Relaxed structures from a DFT study of Bi on S's site in free-standing monolayer 2H-WS2

They can include metastable forms and reference structures, such as a clean host or a free molecule. Learned potentials proposed many of the starting structures, and made any amorphous part.

A slab (BiS71W36, charge +2, net moment 1 μB), relaxed in r2SCAN+rVV10:
108
Lattice="19.0199 0 0 -9.5099 16.4717 0 0 0 19" pbc="T T F"
S -0.004 1.827 7.555
S 3.167 1.844 7.562
S 6.341 1.832 7.572
S 9.508 1.831 7.573
S 12.68 1.835 7.572
S 15.854 1.841 7.562
S -1.597 4.573 7.557
S 1.596 4.565 7.561
S 4.756 4.576 7.576
S 7.925 4.578 7.572
S 11.096 4.574 7.571
S 14.258 4.576 7.573
S -3.171 7.32 7.567
S -0.001 7.316 7.571
S 3.172 7.321 7.572
S 6.343 7.318 7.571
S 9.507 7.319 7.572
S 12.678 7.323 7.57
S -4.758 10.064 7.57
S -1.585 10.068 7.566
S 1.589 10.063 7.567
S 4.755 10.063 7.572
S 7.925 10.067 7.57
S 11.096 10.063 7.569
S -6.341 12.811 7.567
S -3.168 12.81 7.567
S -0.001 12.81 7.57
S 3.173 12.814 7.569
S 6.345 12.809 7.572
S 9.507 12.804 7.573
S -7.933 15.547 7.557
S -4.76 15.558 7.571
S -1.585 15.561 7.567
S 1.589 15.557 7.57
S 4.757 15.558 7.575
S 7.937 15.554 7.562
W 0.011 0.019 9.112
W 3.154 0.01 9.125
W 6.338 0 9.133
W 12.679 0.007 9.135
W 15.862 0.006 9.126
W -1.563 2.745 9.112
W 1.555 2.728 9.109
W 4.757 2.746 9.138
W 11.092 2.745 9.137
W 14.268 2.748 9.138
W 7.924 2.752 9.137
W 0.001 5.471 9.124
W 3.172 5.491 9.138
W 6.34 5.49 9.137
W 9.514 5.487 9.137
W 12.674 5.499 9.136
W 15.843 5.49 9.133
W -4.752 8.232 9.134
W -1.588 8.24 9.131
W 1.584 8.234 9.133
W 4.761 8.232 9.137
W 7.924 8.241 9.136
W 11.091 8.233 9.135
W -6.341 10.985 9.133
W -3.173 10.979 9.131
W 0.006 10.976 9.131
W 3.17 10.986 9.133
W 6.338 10.978 9.137
W 9.515 10.972 9.135
W -4.752 13.721 9.131
W -1.587 13.733 9.131
W 1.583 13.725 9.132
W 4.761 13.722 9.134
W 7.929 13.727 9.138
W 11.091 13.72 9.132
W 0.004 16.469 9.134
S 3.155 1.823 10.689
S 6.343 1.827 10.7
S 9.508 1.828 10.699
S 12.68 1.831 10.7
S 15.87 1.826 10.686
S -1.577 4.574 10.688
S 1.572 4.566 10.688
S 4.757 4.576 10.703
S 7.926 4.578 10.702
S 11.096 4.575 10.701
S 14.258 4.579 10.698
S -3.167 7.323 10.697
S -0.002 7.311 10.689
S 3.169 7.325 10.699
S 6.343 7.32 10.702
S 9.508 7.319 10.699
S 12.679 7.325 10.7
S -4.756 10.065 10.695
S -1.583 10.068 10.695
S 1.587 10.064 10.697
S 4.753 10.065 10.699
S 7.925 10.067 10.701
S 11.099 10.063 10.699
S -6.337 12.812 10.697
S -3.167 12.811 10.695
S -0.002 12.809 10.693
S 3.17 12.814 10.697
S 6.341 12.81 10.7
S 9.51 12.803 10.698
S -7.923 15.563 10.689
S -4.764 15.559 10.689
S -1.585 15.558 10.697
S 1.588 15.554 10.697
S 4.761 15.56 10.691
S 7.932 15.576 10.686
Bi 0.004 1.833 11.445

A slab (BiS71W36, charge +1, net moment 2 μB), relaxed in r2SCAN+rVV10:
108
Lattice="19.0199 0 0 -9.5099 16.4717 0 0 0 19" pbc="T T F"
S 0.004 1.829 7.579
S 3.17 1.838 7.578
S 6.338 1.832 7.585
S 9.507 1.832 7.578
S 12.68 1.832 7.572
S 15.854 1.839 7.565
S -1.59 4.57 7.567
S 1.594 4.568 7.573
S 4.758 4.575 7.587
S 7.924 4.575 7.58
S 11.093 4.576 7.574
S 14.263 4.577 7.574
S -3.172 7.32 7.573
S 0.002 7.316 7.578
S 3.174 7.317 7.579
S 6.341 7.319 7.579
S 9.509 7.32 7.578
S 12.678 7.321 7.573
S -4.757 10.066 7.577
S -1.586 10.066 7.572
S 1.587 10.064 7.572
S 4.758 10.063 7.577
S 7.926 10.064 7.577
S 11.095 10.066 7.578
S -6.342 12.811 7.582
S -3.173 12.812 7.577
S -0.001 12.812 7.574
S 3.173 12.811 7.571
S 6.345 12.81 7.575
S 9.513 12.808 7.582
S -7.931 15.553 7.576
S -4.759 15.559 7.588
S -1.588 15.559 7.578
S 1.585 15.558 7.572
S 4.761 15.558 7.575
S 7.937 15.553 7.57
W 0.001 0.015 9.128
W 3.158 0.007 9.145
W 6.341 0.002 9.147
W 9.51 0 9.139
W 12.68 0.002 9.134
W 15.864 0.007 9.132
W -1.571 2.738 9.122
W 1.573 2.738 9.13
W 7.925 2.746 9.146
W 11.096 2.746 9.138
W 14.265 2.747 9.135
W 0 5.477 9.136
W 3.173 5.49 9.147
W 6.344 5.492 9.146
W 9.51 5.49 9.141
W 12.677 5.492 9.136
W 15.847 5.49 9.136
W -4.756 8.235 9.138
W -1.587 8.236 9.136
W 1.588 8.236 9.138
W 4.757 8.235 9.143
W 7.925 8.235 9.142
W 11.095 8.235 9.14
W -6.341 10.98 9.143
W -3.17 10.98 9.138
W 0.001 10.979 9.135
W 3.171 10.981 9.136
W 6.342 10.98 9.14
W 9.51 10.977 9.143
W -4.756 13.724 9.145
W -1.586 13.727 9.139
W 1.587 13.727 9.134
W 4.758 13.724 9.135
W 7.928 13.724 9.142
W 11.094 13.724 9.147
W 4.756 2.747 9.151
S 3.16 1.826 10.708
S 6.343 1.829 10.712
S 9.513 1.829 10.703
S 12.68 1.829 10.699
S 15.858 1.826 10.695
S -1.578 4.57 10.696
S 1.575 4.571 10.703
S 4.76 4.58 10.711
S 7.929 4.576 10.708
S 11.096 4.575 10.702
S 14.261 4.577 10.699
S -3.17 7.322 10.7
S -0.001 7.317 10.696
S 3.169 7.324 10.706
S 6.342 7.323 10.708
S 9.511 7.32 10.704
S 12.68 7.32 10.702
S -4.753 10.064 10.702
S -1.583 10.065 10.7
S 1.585 10.067 10.7
S 4.755 10.067 10.702
S 7.924 10.064 10.706
S 11.096 10.063 10.706
S -6.338 12.808 10.709
S -3.168 12.809 10.705
S 0.002 12.811 10.698
S 3.171 12.812 10.698
S 6.338 12.811 10.702
S 9.509 12.805 10.707
S -7.927 15.566 10.705
S -4.758 15.558 10.706
S -1.582 15.555 10.705
S 1.588 15.556 10.699
S 4.76 15.559 10.693
S 7.925 15.567 10.698
Bi -0.003 1.832 11.435

A slab (BiS71W36, charge +1), relaxed in r2SCAN+rVV10:
108
Lattice="19.0199 0 0 -9.5099 16.4717 0 0 0 19" pbc="T T F"
S 0.022 1.846 7.597
S 3.185 1.837 7.6
S 6.351 1.829 7.597
S 9.512 1.83 7.596
S 12.669 1.831 7.59
S 15.829 1.84 7.568
S -1.577 4.548 7.624
S 1.598 4.581 7.605
S 4.773 4.586 7.592
S 7.939 4.581 7.596
S 11.104 4.584 7.605
S 14.274 4.585 7.62
S -3.167 7.302 7.637
S -0.004 7.311 7.624
S 3.174 7.328 7.601
S 6.351 7.33 7.598
S 9.524 7.33 7.612
S 12.69 7.324 7.626
S -4.759 10.064 7.636
S -1.595 10.054 7.626
S 1.577 10.061 7.606
S 4.757 10.067 7.599
S 7.937 10.071 7.608
S 11.102 10.074 7.627
S -6.355 12.823 7.637
S -3.184 12.806 7.624
S -0.013 12.802 7.608
S 3.16 12.802 7.592
S 6.338 12.802 7.594
S 9.522 12.816 7.624
S -1.592 15.549 7.603
S 1.573 15.55 7.589
S 4.741 15.548 7.584
S 7.926 15.535 7.571
S -7.946 15.576 7.623
S -4.764 15.556 7.62
W 15.851 0.003 9.137
W 18.942 0.045 9.13
W 17.424 2.653 9.133
W 3.157 16.468 9.149
W 3.176 0.04 9.176
W 6.343 0.003 9.168
W 7.933 2.749 9.159
W 11.095 2.746 9.161
W 14.255 2.736 9.159
W 1.61 2.751 9.183
W 4.775 2.759 9.157
W 0.036 5.474 9.179
W 3.192 5.498 9.16
W 6.356 5.499 9.159
W 9.517 5.494 9.168
W 12.681 5.489 9.181
W 15.859 5.468 9.199
W -4.751 8.23 9.198
W -1.584 8.225 9.193
W 1.59 8.234 9.172
W 4.762 8.239 9.162
W 7.931 8.24 9.17
W 11.101 8.24 9.187
W -6.343 10.988 9.199
W -3.173 10.979 9.192
W -0.003 10.976 9.176
W 3.167 10.978 9.162
W 6.341 10.981 9.165
W 9.51 10.984 9.184
W -7.938 13.747 9.2
W -4.762 13.732 9.191
W -1.59 13.725 9.175
W 1.581 13.723 9.159
W 4.746 13.716 9.152
W 7.914 13.725 9.164
W -0.003 16.469 9.159
S 6.352 1.838 10.725
S 9.511 1.829 10.723
S 12.67 1.818 10.72
S 15.827 1.796 10.718
S 3.208 1.852 10.74
S -1.535 4.499 10.72
S 1.622 4.588 10.74
S 4.778 4.587 10.722
S 7.933 4.577 10.726
S 11.093 4.569 10.735
S 14.261 4.557 10.742
S 0.013 7.311 10.742
S 3.183 7.324 10.729
S 6.346 7.325 10.728
S 9.511 7.32 10.738
S -1.581 10.063 10.75
S 1.589 10.065 10.734
S 4.755 10.067 10.726
S 7.92 10.067 10.737
S -3.169 12.816 10.749
S 0.002 12.812 10.732
S 3.165 12.81 10.722
S 6.325 12.81 10.724
S 9.494 12.819 10.745
S -7.962 15.641 10.719
S -4.755 15.572 10.739
S -1.583 15.56 10.732
S 1.582 15.553 10.72
S 4.75 15.555 10.703
S 7.887 15.563 10.717
S -3.162 7.304 10.76
S 12.68 7.314 10.753
S -4.755 10.066 10.759
S 11.09 10.069 10.754
S -6.348 12.827 10.76
Bi 0.046 1.86 11.432

A slab (BiS71W36, net moment 1 μB), relaxed in r2SCAN+rVV10:
108
Lattice="19.0199 0 0 -9.5099 16.4717 0 0 0 19" pbc="T T F"
S 3.174 1.83 7.618
S 6.344 1.828 7.598
S 9.512 1.829 7.593
S 12.678 1.83 7.596
S 15.845 1.83 7.602
S -1.577 4.558 7.629
S 1.587 4.579 7.618
S 4.762 4.579 7.597
S 7.932 4.577 7.593
S 11.102 4.578 7.599
S 14.272 4.577 7.613
S -3.167 7.312 7.619
S -0.003 7.311 7.617
S 3.17 7.325 7.598
S 6.346 7.325 7.593
S 9.519 7.325 7.6
S 12.687 7.322 7.611
S -4.756 10.065 7.617
S -1.59 10.06 7.612
S 1.58 10.063 7.599
S 4.756 10.067 7.593
S 7.932 10.07 7.599
S 11.1 10.07 7.611
S -6.346 12.818 7.62
S -3.178 12.809 7.612
S -0.007 12.807 7.6
S 3.165 12.808 7.592
S 6.339 12.809 7.595
S 9.516 12.816 7.613
S -7.935 15.572 7.63
S -4.765 15.559 7.618
S -1.59 15.553 7.6
S 1.58 15.553 7.592
S 4.752 15.554 7.596
S 7.923 15.552 7.602
S 0.012 1.836 7.667
W 3.176 0.017 9.187
W 6.343 0.001 9.167
W 18.977 0.003 9.181
W 7.931 2.746 9.157
W 11.094 2.744 9.158
W 14.257 2.74 9.166
W 17.417 2.706 9.181
W 1.614 2.762 9.203
W 4.771 2.752 9.163
W -3.167 5.484 9.183
W 0.018 5.486 9.187
W 3.184 5.501 9.162
W 6.349 5.495 9.156
W 9.514 5.492 9.159
W 12.681 5.49 9.17
W -4.752 8.234 9.179
W -1.584 8.233 9.179
W 1.588 8.238 9.167
W 4.759 8.24 9.157
W 7.929 8.238 9.159
W 11.098 8.237 9.17
W -6.34 10.984 9.18
W -3.17 10.98 9.176
W -0.001 10.979 9.166
W 3.168 10.98 9.157
W 6.339 10.98 9.158
W 9.51 10.982 9.17
W -7.929 13.732 9.184
W -4.757 13.728 9.18
W -1.587 13.725 9.166
W 1.582 13.724 9.156
W 4.749 13.721 9.156
W 7.917 13.721 9.166
W -0.001 16.47 9.157
W 3.163 16.468 9.156
W 6.335 16.468 9.166
S 3.207 1.842 10.75
S 6.353 1.834 10.725
S 9.511 1.829 10.72
S 12.67 1.823 10.723
S 15.825 1.808 10.74
S -1.571 4.554 10.74
S 1.613 4.601 10.75
S 4.772 4.585 10.722
S 7.931 4.577 10.719
S 11.093 4.572 10.725
S 14.259 4.569 10.735
S -3.167 7.317 10.744
S 0.007 7.326 10.739
S 3.18 7.33 10.725
S 6.345 7.324 10.719
S 9.51 7.32 10.725
S 12.678 7.318 10.736
S -4.754 10.066 10.741
S -1.582 10.068 10.736
S 1.588 10.069 10.726
S 4.755 10.067 10.72
S 7.922 10.065 10.725
S 11.092 10.065 10.736
S -6.341 12.815 10.744
S -3.166 12.812 10.737
S 0.002 12.812 10.725
S 3.166 12.809 10.719
S 6.329 12.806 10.723
S 9.502 12.809 10.736
S 4.742 15.549 10.72
S 7.894 15.545 10.74
S -7.936 15.579 10.74
S -4.746 15.56 10.739
S -1.581 15.557 10.726
S 1.581 15.553 10.719
Bi 0.032 1.848 11.408

A slab (BiS71W36, charge +1, net moment 2 μB), relaxed in HSE06:
108
Lattice="18.9535 0 0 -9.4768 16.4142 0 0 0 19" pbc="T T F"
S 0 1.824 7.575
S 3.157 1.834 7.568
S 6.318 1.827 7.576
S 9.478 1.826 7.577
S 12.637 1.827 7.579
S 15.797 1.834 7.571
S -1.588 4.553 7.571
S 1.587 4.553 7.569
S 4.741 4.561 7.579
S 7.899 4.561 7.577
S 11.056 4.56 7.579
S 14.213 4.561 7.582
S -3.161 7.293 7.578
S 0 7.291 7.579
S 3.161 7.294 7.577
S 6.319 7.295 7.577
S 9.477 7.295 7.579
S 12.635 7.295 7.579
S -4.74 10.029 7.578
S -1.58 10.029 7.575
S 1.581 10.03 7.575
S 4.74 10.03 7.578
S 7.898 10.03 7.578
S 11.056 10.029 7.578
S -6.321 12.764 7.576
S -3.16 12.766 7.574
S 0.001 12.766 7.575
S 3.161 12.767 7.575
S 6.321 12.766 7.578
S 9.477 12.763 7.58
S -7.908 15.499 7.569
S -4.743 15.504 7.577
S -1.58 15.504 7.574
S 1.581 15.504 7.575
S 4.743 15.505 7.58
S 7.907 15.499 7.57
W 0 0.014 9.119
W 3.146 0.007 9.129
W 6.318 0.002 9.132
W 9.477 0 9.134
W 12.636 0.002 9.136
W 15.808 0.007 9.132
W -1.567 2.729 9.12
W 1.568 2.729 9.118
W 4.739 2.738 9.136
W 7.897 2.737 9.136
W 11.057 2.737 9.138
W 14.215 2.738 9.139
W 0 5.457 9.131
W 3.161 5.471 9.137
W 6.321 5.473 9.137
W 9.477 5.471 9.137
W 12.633 5.473 9.139
W 15.792 5.471 9.139
W -4.739 8.206 9.138
W -1.581 8.206 9.135
W 1.582 8.206 9.134
W 4.74 8.206 9.137
W 7.898 8.207 9.137
W 11.056 8.207 9.138
W -6.319 10.942 9.136
W -3.159 10.943 9.134
W 0 10.941 9.133
W 3.16 10.943 9.134
W 6.319 10.942 9.137
W 9.477 10.939 9.138
W -4.74 13.677 9.133
W -1.581 13.679 9.132
W 1.581 13.679 9.133
W 4.741 13.677 9.135
W 7.9 13.677 9.138
W 11.055 13.676 9.136
S 3.152 1.818 10.689
S 6.319 1.822 10.693
S 9.476 1.823 10.694
S 12.634 1.823 10.696
S 15.803 1.818 10.693
S -1.57 4.556 10.692
S 1.571 4.555 10.69
S 4.743 4.562 10.695
S 7.898 4.559 10.696
S 11.054 4.56 10.698
S 14.211 4.562 10.698
S -3.158 7.297 10.696
S 0.001 7.29 10.688
S 3.159 7.297 10.695
S 6.319 7.296 10.696
S 9.477 7.295 10.696
S 12.635 7.297 10.698
S -4.737 10.032 10.694
S -1.579 10.031 10.692
S 1.579 10.031 10.692
S 4.738 10.031 10.694
S 7.897 10.029 10.697
S 11.057 10.03 10.697
S -6.316 12.766 10.694
S -3.159 12.767 10.691
S 0 12.767 10.69
S 3.159 12.767 10.693
S 6.317 12.766 10.696
S 9.478 12.761 10.696
S -7.896 15.511 10.69
S -4.743 15.505 10.686
S -1.58 15.502 10.691
S 1.579 15.502 10.692
S 4.743 15.504 10.689
S 7.897 15.512 10.691
Bi 0.002 1.824 11.432

A slab (BiS71W36, charge +1), relaxed in HSE06:
108
Lattice="18.9535 0 0 -9.4768 16.4142 0 0 0 19" pbc="T T F"
S 0.024 1.839 7.594
S 3.173 1.832 7.6
S 6.328 1.823 7.596
S 9.478 1.824 7.595
S 12.624 1.827 7.589
S 15.774 1.836 7.565
S -1.571 4.529 7.628
S 1.593 4.566 7.604
S 4.758 4.571 7.59
S 7.913 4.567 7.596
S 11.068 4.569 7.608
S 14.227 4.57 7.625
S -3.156 7.273 7.645
S -0.006 7.284 7.628
S 3.163 7.304 7.599
S 6.332 7.306 7.598
S 9.494 7.306 7.614
S 12.647 7.3 7.632
S -4.744 10.028 7.644
S -1.592 10.017 7.631
S 1.569 10.025 7.607
S 4.74 10.032 7.598
S 7.911 10.037 7.61
S 11.065 10.039 7.633
S -6.336 12.779 7.644
S -3.176 12.761 7.63
S -0.017 12.756 7.608
S 3.146 12.756 7.589
S 6.316 12.756 7.592
S 9.491 12.773 7.627
S -7.92 15.524 7.626
S -4.75 15.502 7.624
S -1.589 15.495 7.604
S 1.564 15.495 7.587
S 4.721 15.491 7.577
S 7.899 15.479 7.567
W 15.791 0 9.126
W 18.868 0.045 9.122
W 17.364 2.638 9.125
W 4.728 13.669 9.142
W 3.145 16.41 9.141
W 3.162 0.043 9.174
W 6.319 0.005 9.165
W 1.607 2.747 9.179
W 7.905 2.74 9.154
W 11.056 2.736 9.156
W 14.205 2.725 9.156
W 4.759 2.751 9.151
W 15.807 5.445 9.201
W 0.037 5.451 9.177
W 3.182 5.48 9.153
W 6.335 5.481 9.153
W 9.485 5.475 9.165
W 12.639 5.469 9.181
W -4.733 8.199 9.202
W -1.578 8.195 9.194
W 1.584 8.204 9.168
W 4.746 8.211 9.156
W 7.905 8.213 9.166
W 11.063 8.211 9.187
W -3.163 10.94 9.194
W -0.004 10.937 9.174
W 3.155 10.94 9.156
W 6.318 10.943 9.159
W 9.477 10.948 9.183
W -6.322 10.951 9.202
W -7.914 13.704 9.201
W -4.748 13.686 9.192
W -1.586 13.678 9.172
W 1.573 13.674 9.152
W 7.884 13.677 9.159
W -0.004 16.412 9.154
S 3.201 1.849 10.732
S 6.331 1.834 10.715
S 9.478 1.822 10.713
S 12.625 1.809 10.71
S 15.771 1.782 10.706
S -1.522 4.473 10.719
S 14.212 4.537 10.737
S 1.622 4.577 10.733
S 4.763 4.572 10.712
S 7.905 4.562 10.716
S 11.054 4.551 10.727
S 0.016 7.283 10.735
S 3.174 7.3 10.718
S 6.324 7.3 10.718
S 9.476 7.294 10.731
S 12.635 7.287 10.75
S -1.574 10.028 10.745
S 1.584 10.029 10.725
S 4.738 10.032 10.715
S 7.89 10.033 10.729
S -3.159 12.773 10.744
S 0.002 12.768 10.723
S 3.154 12.766 10.709
S 6.3 12.766 10.713
S 9.457 12.776 10.739
S -4.74 15.522 10.732
S -1.578 15.507 10.723
S 1.576 15.499 10.708
S 4.731 15.499 10.69
S 7.851 15.509 10.705
S -7.941 15.598 10.717
S -3.148 7.275 10.757
S -4.739 10.031 10.757
S 11.049 10.034 10.75
S -6.329 12.786 10.757
Bi 0.056 1.856 11.435

A slab (BiS71W36, charge +1), relaxed in HSE06:
108
Lattice="18.9535 0 0 -9.4768 16.4142 0 0 0 19" pbc="T T F"
S 0.001 1.823 7.578
S 3.156 1.835 7.578
S 6.316 1.827 7.583
S 9.476 1.826 7.581
S 12.636 1.827 7.58
S 15.797 1.834 7.573
S -1.587 4.553 7.572
S 1.588 4.551 7.576
S 4.741 4.561 7.586
S 7.897 4.56 7.582
S 11.055 4.56 7.58
S 14.213 4.561 7.582
S -3.161 7.293 7.579
S 0.001 7.291 7.58
S 3.162 7.292 7.581
S 6.319 7.294 7.581
S 9.476 7.294 7.581
S 12.635 7.295 7.579
S -4.74 10.03 7.579
S -1.58 10.03 7.576
S 1.581 10.03 7.576
S 4.74 10.029 7.58
S 7.898 10.029 7.58
S 11.056 10.029 7.579
S -6.32 12.765 7.579
S -3.161 12.767 7.577
S 0 12.767 7.577
S 3.161 12.767 7.576
S 6.32 12.764 7.579
S 9.477 12.762 7.582
S -7.905 15.498 7.57
S -4.742 15.505 7.583
S -1.581 15.504 7.578
S 1.58 15.504 7.577
S 4.743 15.505 7.582
S 7.906 15.497 7.569
W 0.001 0.009 9.117
W 3.148 0.009 9.136
W 6.318 0.002 9.139
W 9.477 0 9.137
W 12.635 0.002 9.137
W 15.808 0.009 9.133
W -1.564 2.73 9.122
W 1.561 2.727 9.128
W 4.739 2.739 9.144
W 7.897 2.737 9.142
W 11.057 2.737 9.14
W 14.215 2.738 9.14
W 0.001 5.458 9.134
W 3.161 5.471 9.143
W 6.321 5.473 9.142
W 9.477 5.471 9.14
W 12.633 5.473 9.14
W 15.792 5.471 9.139
W -4.739 8.206 9.138
W -1.581 8.207 9.136
W 1.582 8.207 9.137
W 4.74 8.206 9.14
W 7.897 8.206 9.14
W 11.056 8.207 9.139
W -6.319 10.942 9.139
W -3.159 10.943 9.136
W 0 10.942 9.134
W 3.16 10.943 9.136
W 6.319 10.942 9.139
W 9.477 10.938 9.139
W -4.74 13.677 9.138
W -1.581 13.679 9.136
W 1.581 13.68 9.135
W 4.741 13.677 9.136
W 7.899 13.676 9.139
W 11.055 13.676 9.139
S 3.151 1.818 10.697
S 6.319 1.822 10.7
S 9.477 1.823 10.698
S 12.635 1.823 10.697
S 15.804 1.819 10.692
S -1.57 4.557 10.693
S 1.569 4.558 10.696
S 4.743 4.563 10.702
S 7.899 4.56 10.701
S 11.056 4.56 10.699
S 14.211 4.562 10.698
S -3.158 7.297 10.696
S 0 7.292 10.69
S 3.158 7.298 10.698
S 6.319 7.297 10.7
S 9.477 7.295 10.698
S 12.635 7.296 10.698
S -4.737 10.031 10.696
S -1.579 10.031 10.694
S 1.579 10.032 10.694
S 4.738 10.032 10.696
S 7.897 10.029 10.698
S 11.057 10.029 10.698
S -6.316 12.765 10.698
S -3.158 12.766 10.695
S 0.001 12.766 10.692
S 3.159 12.767 10.694
S 6.317 12.766 10.697
S 9.477 12.761 10.697
S -7.898 15.512 10.692
S -4.743 15.504 10.692
S -1.579 15.501 10.696
S 1.58 15.502 10.695
S 4.744 15.505 10.689
S 7.898 15.512 10.691
Bi 0.001 1.83 11.431

A slab (BiS71W36, net moment 1 μB), relaxed in HSE06:
108
Lattice="18.9535 0 0 -9.4768 16.4142 0 0 0 19" pbc="T T F"
S 3.162 1.825 7.623
S 6.322 1.822 7.601
S 9.478 1.823 7.597
S 12.633 1.824 7.599
S 15.79 1.825 7.606
S -1.571 4.541 7.634
S 1.582 4.562 7.624
S 4.746 4.564 7.601
S 7.904 4.562 7.597
S 11.063 4.562 7.602
S 14.223 4.561 7.616
S -3.155 7.285 7.621
S -0.002 7.283 7.621
S 3.159 7.3 7.602
S 6.323 7.3 7.597
S 9.485 7.3 7.602
S 12.642 7.297 7.612
S -4.74 10.03 7.617
S -1.584 10.024 7.614
S 1.574 10.027 7.603
S 4.738 10.032 7.597
S 7.903 10.035 7.601
S 11.061 10.036 7.611
S -6.325 12.774 7.62
S -3.167 12.765 7.613
S -0.008 12.762 7.603
S 3.153 12.763 7.595
S 6.316 12.764 7.598
S 9.482 12.772 7.615
S -7.91 15.519 7.633
S -4.75 15.506 7.62
S -1.585 15.499 7.602
S 1.574 15.499 7.595
S 4.734 15.5 7.598
S 7.895 15.498 7.606
S 0.012 1.831 7.669
W 3.163 0.017 9.186
W 6.32 0.001 9.165
W 18.91 0.002 9.18
W 4.755 2.743 9.162
W 7.903 2.737 9.155
W 11.055 2.735 9.157
W 14.207 2.731 9.165
W 17.355 2.697 9.18
W 1.609 2.753 9.205
W -3.156 5.465 9.182
W 0.017 5.466 9.187
W 3.173 5.482 9.162
W 6.327 5.477 9.155
W 9.481 5.473 9.157
W 12.637 5.471 9.167
W -4.736 8.205 9.175
W -1.579 8.203 9.177
W 1.582 8.209 9.166
W 4.742 8.211 9.156
W 7.901 8.21 9.157
W 11.059 8.209 9.166
W -6.319 10.946 9.175
W -3.16 10.942 9.172
W -0.002 10.941 9.164
W 3.156 10.942 9.156
W 6.317 10.942 9.157
W 9.477 10.944 9.167
W -7.902 13.684 9.18
W -4.741 13.681 9.176
W -1.582 13.678 9.164
W 1.575 13.676 9.155
W 4.732 13.673 9.154
W 7.888 13.673 9.164
W -0.002 16.412 9.156
W 3.151 16.411 9.155
W 6.31 16.41 9.164
S 3.2 1.835 10.745
S 6.331 1.827 10.719
S 9.478 1.822 10.714
S 12.625 1.817 10.717
S 15.767 1.801 10.734
S -1.567 4.539 10.737
S 1.61 4.588 10.746
S 4.756 4.569 10.717
S 7.904 4.562 10.713
S 11.054 4.557 10.718
S 14.209 4.553 10.729
S -3.157 7.292 10.736
S 0.007 7.3 10.733
S 3.169 7.305 10.72
S 6.323 7.299 10.714
S 9.477 7.295 10.718
S 12.634 7.293 10.727
S -4.738 10.031 10.732
S -1.578 10.032 10.729
S 1.581 10.033 10.72
S 4.738 10.032 10.714
S 7.894 10.03 10.718
S 11.054 10.031 10.727
S -6.32 12.77 10.735
S -3.157 12.768 10.728
S 0 12.767 10.719
S 3.154 12.764 10.713
S 6.306 12.761 10.717
S 9.468 12.764 10.728
S -7.909 15.523 10.736
S -4.73 15.505 10.731
S -1.576 15.503 10.72
S 1.575 15.499 10.713
S 4.725 15.494 10.714
S 7.864 15.489 10.733
Bi 0.034 1.842 11.405

A slab (BiS71W36, charge +2, net moment 1 μB), relaxed in HSE06:
108
Lattice="18.9535 0 0 -9.4768 16.4142 0 0 0 19" pbc="T T F"
S -0.012 1.828 7.525
S 3.17 1.845 7.561
S 6.324 1.829 7.592
S 9.476 1.827 7.597
S 12.631 1.826 7.594
S 15.787 1.839 7.571
S 1.591 4.544 7.587
S -1.598 4.56 7.567
S 4.738 4.568 7.613
S 7.893 4.565 7.603
S 11.048 4.563 7.596
S 14.201 4.566 7.59
S -3.164 7.3 7.59
S 0.005 7.293 7.603
S 3.163 7.284 7.619
S 6.315 7.296 7.616
S 9.468 7.299 7.608
S 12.627 7.3 7.594
S -4.741 10.03 7.594
S -1.574 10.029 7.594
S 1.589 10.025 7.608
S 4.744 10.027 7.622
S 7.894 10.032 7.615
S 11.049 10.03 7.601
S -6.318 12.758 7.588
S -3.152 12.761 7.586
S 0.009 12.762 7.599
S 3.17 12.763 7.609
S 6.329 12.768 7.619
S 9.469 12.761 7.61
S -7.909 15.481 7.558
S -4.731 15.498 7.581
S -1.571 15.501 7.587
S 1.585 15.5 7.597
S 4.744 15.501 7.606
S 7.916 15.5 7.588
W 3.14 0.008 9.119
W 6.325 0 9.144
W 15.812 0.026 9.142
W 0.039 0.052 9.095
W -1.562 2.731 9.112
W 1.546 2.676 9.092
W 14.211 2.744 9.149
W -0.016 5.445 9.139
W 15.785 5.473 9.146
W -4.735 13.671 9.142
W -1.578 13.678 9.149
W 9.48 -0.001 9.153
W 12.637 0.005 9.157
W 4.74 2.732 9.155
W 7.896 2.737 9.159
W 11.056 2.739 9.156
W 3.154 5.456 9.178
W 6.321 5.471 9.172
W 9.474 5.471 9.163
W 12.626 5.477 9.154
W -1.584 8.205 9.153
W 1.582 8.201 9.169
W 4.738 8.201 9.181
W 7.894 8.209 9.175
W 11.054 8.209 9.162
W 14.211 8.206 9.153
W -3.156 10.941 9.15
W 0.003 10.938 9.159
W 3.162 10.942 9.173
W 6.323 10.946 9.181
W 9.478 10.939 9.17
W 12.634 10.942 9.155
W -7.893 13.677 9.151
W 1.586 13.679 9.161
W 4.746 13.68 9.171
W 7.909 13.689 9.177
S 3.142 1.799 10.686
S 6.321 1.814 10.712
S 9.478 1.822 10.714
S 12.636 1.828 10.714
S 15.809 1.833 10.696
S -1.583 4.55 10.695
S 1.531 4.504 10.694
S 4.741 4.548 10.727
S 7.901 4.555 10.726
S 11.055 4.56 10.719
S 14.206 4.566 10.708
S -3.163 7.295 10.71
S -0.008 7.275 10.708
S 3.151 7.286 10.736
S 6.319 7.291 10.737
S 9.479 7.294 10.726
S 12.635 7.297 10.717
S -4.737 10.031 10.711
S -1.581 10.028 10.714
S 1.575 10.028 10.727
S 4.738 10.031 10.737
S 7.902 10.031 10.737
S 11.062 10.03 10.724
S -6.308 12.768 10.709
S -3.157 12.767 10.707
S -0.001 12.767 10.713
S 3.16 12.771 10.728
S 6.324 12.777 10.736
S 9.489 12.768 10.725
S -7.883 15.521 10.687
S -4.749 15.507 10.687
S -1.58 15.5 10.709
S 1.582 15.505 10.717
S 4.753 15.519 10.71
S 7.925 15.57 10.696
Bi -0.01 1.829 11.475
